Relaxed structures from a DFT study of HfCp2Cl2 adsorbed on bare Cu2O(111)

They can include metastable forms and reference structures, such as a clean host or a free molecule. Learned potentials proposed many of the starting structures, and made any amorphous part.

A slab (10 C, 2 Cl, 64 Cu, 10 H, 1 Hf and 32 O atoms), relaxed in r2SCAN+rVV10 with the first 48 atoms held:
119
Lattice="11.9648 0 0 -5.9824 10.3618 0 0 0 30" pbc="T T F"
O 3.5 1.739 5
O 9.482 1.739 5
O 0.509 6.92 5
O 6.491 6.92 5
Cu -1.04 2.603 5.627
Cu 4.942 2.603 5.627
Cu -4.031 7.784 5.627
Cu 1.951 7.784 5.627
Cu 3.378 0.077 5.687
Cu 9.361 0.077 5.687
Cu 2.124 2.662 5.716
Cu 8.107 2.662 5.716
Cu 0.387 5.258 5.687
Cu 6.369 5.258 5.687
Cu -0.867 7.843 5.716
Cu 5.116 7.843 5.716
O 0.505 3.472 6.111
O 6.487 3.472 6.111
O -2.486 8.653 6.111
O 3.496 8.653 6.111
Cu -2.011 4.684 6.224
Cu 3.971 4.684 6.224
Cu -5.002 9.865 6.224
Cu 0.98 9.865 6.224
O -0.15 0.395 7.472
O 5.833 0.395 7.472
O -3.141 5.576 7.472
O 2.841 5.576 7.472
Cu 0.05 3.676 7.914
Cu 6.032 3.676 7.914
Cu -2.941 8.857 7.914
Cu 3.041 8.857 7.914
Cu 1.334 1.229 8.211
Cu 4.325 1.218 8.158
Cu 7.316 1.229 8.211
Cu 10.307 1.218 8.158
Cu -1.658 6.41 8.211
Cu 1.334 6.399 8.158
Cu 4.325 6.41 8.211
Cu 7.316 6.399 8.158
Cu 2.772 3.872 8.253
Cu 8.754 3.872 8.253
Cu -0.219 9.053 8.253
Cu 5.763 9.053 8.253
O 2.842 2.11 8.836
O 8.824 2.11 8.836
O -0.149 7.291 8.836
O 5.833 7.291 8.836
O 5.642 3.693 9.735
O -0.223 3.974 9.725
O -3.196 8.978 9.753
O 2.838 9.041 9.75
Cu -1.812 4.702 10.335
Cu -4.675 9.955 10.306
Cu -0.174 2.266 10.441
Cu 1.291 4.767 10.443
Cu -3.28 7.231 10.37
Cu 4.311 9.986 10.375
Cu 5.724 2.003 10.493
Cu 7.123 4.54 10.466
Cu 4.235 4.645 10.471
Cu 2.856 7.327 10.462
Cu -1.7 9.802 10.482
Cu 1.339 9.878 10.452
Cu 2.702 1.986 10.649
Cu 8.895 2.194 10.666
Cu 5.904 7.121 10.665
Cu -0.003 7.405 10.667
O -0.168 0.515 10.998
O 8.602 5.49 11.016
O 2.795 5.598 11.14
O 5.785 0.281 11.172
O 2.542 1.861 12.471
O 8.963 2.33 12.497
Cu -2.297 5.917 12.516
O 6.035 6.913 12.501
O 0.193 7.585 12.502
Cu 6.191 9.858 12.55
Cu 7.19 2.903 12.652
Cu 5.742 5.091 12.714
Cu 2.649 0.053 12.837
Cu 9.14 0.494 12.764
Cu 4.145 2.721 12.764
Cu 1.189 3.092 12.75
Cu -1.529 3.392 12.834
Cu 1.805 8.412 12.837
Cu 6.33 0.424 12.944
Cu 4.627 8.054 12.873
Cu -1.491 8.187 12.946
Cu 3.118 5.44 12.956
Cu 0.057 5.816 12.978
Cu -4.418 7.87 12.961
O 3.337 9.172 13.416
O 5.628 3.429 13.613
O -0.048 4.132 13.563
O -3.032 8.813 13.628
H 8.207 4.475 14.6
Cl 6.738 0.935 14.992
Cl 3.707 5.41 15.008
H 2.326 2.698 15.07
H 3.852 0.484 15.188
C 7.67 4.429 15.54
H 6.372 6.231 15.465
Hf 5.402 3.214 15.655
C 3.809 1.276 15.923
C 3.013 2.43 15.861
C 6.707 5.35 15.992
H 8.453 2.557 16.45
C 7.798 3.411 16.513
C 3.262 3.198 17.034
C 4.564 1.328 17.129
C 6.22 4.897 17.247
H 2.797 4.139 17.277
H 5.276 0.587 17.456
C 6.919 3.708 17.575
C 4.18 2.489 17.828
H 5.478 5.395 17.851
H 6.81 3.127 18.476
H 4.559 2.811 18.785

A slab (10 C, 2 Cl, 64 Cu, 10 H, 1 Hf and 32 O atoms), relaxed in r2SCAN+rVV10 with the first 48 atoms held:
119
Lattice="11.9648 0 0 -5.9824 10.3618 0 0 0 30" pbc="T T F"
O 3.5 1.739 5
O 9.482 1.739 5
O 0.509 6.92 5
O 6.491 6.92 5
Cu -1.04 2.603 5.627
Cu 4.942 2.603 5.627
Cu -4.031 7.784 5.627
Cu 1.951 7.784 5.627
Cu 3.378 0.077 5.687
Cu 9.361 0.077 5.687
Cu 2.124 2.662 5.716
Cu 8.107 2.662 5.716
Cu 0.387 5.258 5.687
Cu 6.369 5.258 5.687
Cu -0.867 7.843 5.716
Cu 5.116 7.843 5.716
O 0.505 3.472 6.111
O 6.487 3.472 6.111
O -2.486 8.653 6.111
O 3.496 8.653 6.111
Cu -2.011 4.684 6.224
Cu 3.971 4.684 6.224
Cu -5.002 9.865 6.224
Cu 0.98 9.865 6.224
O -0.15 0.395 7.472
O 5.833 0.395 7.472
O -3.141 5.576 7.472
O 2.841 5.576 7.472
Cu 0.05 3.676 7.914
Cu 6.032 3.676 7.914
Cu -2.941 8.857 7.914
Cu 3.041 8.857 7.914
Cu 1.334 1.229 8.211
Cu 4.325 1.218 8.158
Cu 7.316 1.229 8.211
Cu 10.307 1.218 8.158
Cu -1.658 6.41 8.211
Cu 1.334 6.399 8.158
Cu 4.325 6.41 8.211
Cu 7.316 6.399 8.158
Cu 2.772 3.872 8.253
Cu 8.754 3.872 8.253
Cu -0.219 9.053 8.253
Cu 5.763 9.053 8.253
O 2.842 2.11 8.836
O 8.824 2.11 8.836
O -0.149 7.291 8.836
O 5.833 7.291 8.836
O 5.636 3.694 9.733
O -0.229 3.981 9.723
O -3.194 8.981 9.754
O 2.835 9.037 9.751
Cu -1.819 4.705 10.338
Cu -4.674 9.958 10.307
Cu -0.181 2.273 10.435
Cu 1.284 4.768 10.447
Cu -3.281 7.233 10.37
Cu 4.306 9.986 10.373
Cu 5.723 2.006 10.495
Cu 7.117 4.542 10.464
Cu 4.228 4.642 10.476
Cu 2.851 7.324 10.465
Cu -1.698 9.807 10.482
Cu 1.341 9.88 10.456
Cu 2.698 1.997 10.649
Cu 8.883 2.195 10.667
Cu 5.899 7.124 10.664
Cu -0.003 7.406 10.666
O -0.173 0.521 10.987
O 8.595 5.492 11.016
O 2.788 5.596 11.149
O 5.788 0.285 11.175
O 2.535 1.88 12.47
O 8.945 2.332 12.5
Cu -2.315 5.918 12.525
O 6.028 6.918 12.498
O 0.188 7.583 12.502
Cu 6.17 9.87 12.546
Cu 7.183 2.914 12.688
Cu 1.173 3.097 12.749
Cu 5.728 5.085 12.676
Cu 2.636 0.062 12.803
Cu 9.124 0.496 12.769
Cu 4.139 2.745 12.757
Cu -1.548 3.398 12.839
Cu 1.8 8.409 12.841
Cu -4.426 7.885 12.94
Cu 4.62 8.059 12.872
Cu -1.497 8.191 12.934
Cu 6.298 0.43 12.955
Cu 3.134 5.478 12.965
Cu 0.043 5.816 12.979
O 3.329 9.176 13.418
O 5.616 3.44 13.628
O -0.064 4.132 13.568
O -3.039 8.826 13.603
H 7.308 5.633 14.75
H 3.623 0.675 15.031
Cl 6.657 0.922 15.012
Cl 3.79 5.497 15.004
H 2.252 2.996 15.118
H 8.476 3.258 15.187
C 7.197 5.018 15.634
Hf 5.351 3.266 15.668
C 3.644 1.411 15.824
C 2.929 2.618 15.872
C 7.808 3.774 15.862
C 6.371 5.316 16.749
H 5.766 6.2 16.868
C 4.411 1.308 17.018
C 3.26 3.276 17.09
C 7.355 3.286 17.119
H 5.066 0.491 17.274
H 2.872 4.229 17.414
H 7.648 2.352 17.573
C 6.501 4.264 17.677
C 4.133 2.434 17.809
H 6.022 4.221 18.64
H 4.543 2.63 18.786

A slab (10 C, 2 Cl, 64 Cu, 10 H, 1 Hf and 32 O atoms), relaxed in r2SCAN+rVV10 with the first 48 atoms held:
119
Lattice="11.9648 0 0 -5.9824 10.3618 0 0 0 30" pbc="T T F"
O 3.5 1.739 5
O 9.482 1.739 5
O 0.509 6.92 5
O 6.491 6.92 5
Cu -1.04 2.603 5.627
Cu 4.942 2.603 5.627
Cu -4.031 7.784 5.627
Cu 1.951 7.784 5.627
Cu 3.378 0.077 5.687
Cu 9.361 0.077 5.687
Cu 2.124 2.662 5.716
Cu 8.107 2.662 5.716
Cu 0.387 5.258 5.687
Cu 6.369 5.258 5.687
Cu -0.867 7.843 5.716
Cu 5.116 7.843 5.716
O 0.505 3.472 6.111
O 6.487 3.472 6.111
O -2.486 8.653 6.111
O 3.496 8.653 6.111
Cu -2.011 4.684 6.224
Cu 3.971 4.684 6.224
Cu -5.002 9.865 6.224
Cu 0.98 9.865 6.224
O -0.15 0.395 7.472
O 5.833 0.395 7.472
O -3.141 5.576 7.472
O 2.841 5.576 7.472
Cu 0.05 3.676 7.914
Cu 6.032 3.676 7.914
Cu -2.941 8.857 7.914
Cu 3.041 8.857 7.914
Cu 1.334 1.229 8.211
Cu 4.325 1.218 8.158
Cu 7.316 1.229 8.211
Cu 10.307 1.218 8.158
Cu -1.658 6.41 8.211
Cu 1.334 6.399 8.158
Cu 4.325 6.41 8.211
Cu 7.316 6.399 8.158
Cu 2.772 3.872 8.253
Cu 8.754 3.872 8.253
Cu -0.219 9.053 8.253
Cu 5.763 9.053 8.253
O 2.842 2.11 8.836
O 8.824 2.11 8.836
O -0.149 7.291 8.836
O 5.833 7.291 8.836
O -0.274 3.907 9.745
O 5.656 3.861 9.731
O -3.237 9.08 9.741
O 2.844 8.91 9.752
Cu 5.783 2.114 10.338
Cu -0.283 2.196 10.449
Cu -1.773 4.741 10.434
Cu 7.147 4.716 10.426
Cu -3.253 7.355 10.422
Cu 1.385 9.816 10.423
Cu 4.283 9.845 10.446
Cu -4.717 9.946 10.444
Cu -1.676 9.883 10.353
Cu 1.205 4.744 10.507
Cu 4.198 4.705 10.518
Cu 2.8 7.227 10.53
Cu 8.642 2.06 10.652
Cu 2.707 2.205 10.654
Cu 5.847 7.262 10.664
Cu -0.198 7.404 10.657
O 5.86 0.36 10.94
O 8.666 5.595 11.031
O -0.249 0.455 11.073
O 2.709 5.526 11.264
O 8.475 2.036 12.48
O 2.502 2.356 12.473
O 5.948 7.243 12.495
O -0.247 7.522 12.483
Cu 5.065 0.862 12.578
Cu 9.977 3.06 12.746
Cu 0.9 3.248 12.734
Cu -0.379 5.679 12.718
Cu 8.754 0.24 12.796
Cu -3.091 5.859 12.845
Cu 1.425 8.224 12.793
Cu 4.385 8.151 12.822
Cu -4.534 8.28 12.831
Cu -1.755 8.531 12.839
Cu 2.666 0.58 12.928
Cu -0.294 0.773 12.887
Cu 6.872 2.86 12.886
Cu 5.79 5.449 12.867
Cu 4.115 3.084 12.969
Cu 2.214 5.523 13.079
O 2.922 8.946 13.492
O -0.611 4.006 13.58
O -3.225 9.276 13.571
O 5.58 3.844 13.672
H 2.887 5.974 14.756
Cl -0.102 1.296 14.948
Cl -2.656 5.818 14.932
C 1.971 5.45 15.111
H 0.566 7.154 15.426
H 2.727 3.383 15.482
Hf -1.256 3.645 15.458
H 8.941 1.092 15.656
H 7.601 3.424 15.656
C 1.992 4.151 15.686
C 0.856 6.138 15.66
C 9.123 1.933 16.312
C 8.422 3.158 16.31
C 0.921 4.035 16.584
C 0.206 5.292 16.57
C 10.13 2.008 17.309
H 0.821 3.242 17.313
C 8.998 3.989 17.306
H -0.532 5.624 17.289
H 10.84 1.231 17.543
H 8.691 4.997 17.537
C 10.042 3.272 17.925
H -1.289 3.636 18.72

A slab (64 Cu and 32 O atoms), relaxed in r2SCAN+rVV10 with the first 48 atoms held:
96
Lattice="11.9648 0 0 -5.9824 10.3618 0 0 0 26" pbc="T T F"
O 3.5 1.739 5
O 9.482 1.739 5
O 0.509 6.92 5
O 6.491 6.92 5
Cu -1.04 2.603 5.627
Cu 4.942 2.603 5.627
Cu -4.031 7.784 5.627
Cu 1.951 7.784 5.627
Cu 3.378 0.077 5.687
Cu 9.361 0.077 5.687
Cu 2.124 2.662 5.716
Cu 8.107 2.662 5.716
Cu 0.387 5.258 5.687
Cu 6.369 5.258 5.687
Cu -0.867 7.843 5.716
Cu 5.116 7.843 5.716
O 0.505 3.472 6.111
O 6.487 3.472 6.111
O -2.486 8.653 6.111
O 3.496 8.653 6.111
Cu -2.011 4.684 6.224
Cu 3.971 4.684 6.224
Cu -5.002 9.865 6.224
Cu 0.98 9.865 6.224
O -0.15 0.395 7.472
O 5.833 0.395 7.472
O -3.141 5.576 7.472
O 2.841 5.576 7.472
Cu 0.05 3.676 7.914
Cu 6.032 3.676 7.914
Cu -2.941 8.857 7.914
Cu 3.041 8.857 7.914
Cu 1.334 1.229 8.211
Cu 4.325 1.218 8.158
Cu 7.316 1.229 8.211
Cu 10.307 1.218 8.158
Cu -1.658 6.41 8.211
Cu 1.334 6.399 8.158
Cu 4.325 6.41 8.211
Cu 7.316 6.399 8.158
Cu 2.772 3.872 8.253
Cu 8.754 3.872 8.253
Cu -0.219 9.053 8.253
Cu 5.763 9.053 8.253
O 2.842 2.11 8.836
O 8.824 2.11 8.836
O -0.149 7.291 8.836
O 5.833 7.291 8.836
O -0.345 3.944 9.713
O -3.336 9.126 9.713
O 5.778 3.731 9.751
O 2.787 8.912 9.751
Cu 1.273 4.671 10.276
Cu 7.23 4.759 10.296
Cu -1.719 9.854 10.277
Cu 4.239 9.94 10.296
Cu 5.825 1.994 10.393
Cu -0.356 2.249 10.447
Cu -1.814 4.851 10.391
Cu 2.834 7.174 10.393
Cu -3.347 7.429 10.447
Cu -4.805 10.032 10.391
Cu 4.288 4.566 10.454
Cu 1.297 9.746 10.454
Cu 8.722 1.882 10.664
Cu 2.567 2.209 10.661
Cu 5.73 7.063 10.665
Cu -0.425 7.389 10.662
O 5.787 0.267 11.06
O 11.648 0.524 11.077
O 2.796 5.448 11.06
O 8.657 5.705 11.077
Cu 4.588 0.546 12.495
O 8.68 1.622 12.507
O 2.251 2.401 12.491
Cu 1.593 5.729 12.492
O 5.688 6.803 12.507
O -0.741 7.582 12.491
Cu 8.239 4.6 12.557
Cu 5.247 9.782 12.558
Cu 2.228 0.603 12.925
Cu 7.112 2.508 12.931
Cu 3.996 2.865 12.879
Cu 9.954 2.906 12.879
Cu 0.721 3.373 12.854
Cu 5.766 4.995 12.878
Cu -0.765 5.784 12.925
Cu 4.121 7.689 12.931
Cu 1.004 8.046 12.879
Cu 6.963 8.087 12.879
Cu -2.271 8.554 12.855
Cu 2.774 10.176 12.878
O 5.616 3.314 13.524
O -0.806 4.085 13.514
O 2.624 8.495 13.524
O -3.797 9.266 13.515
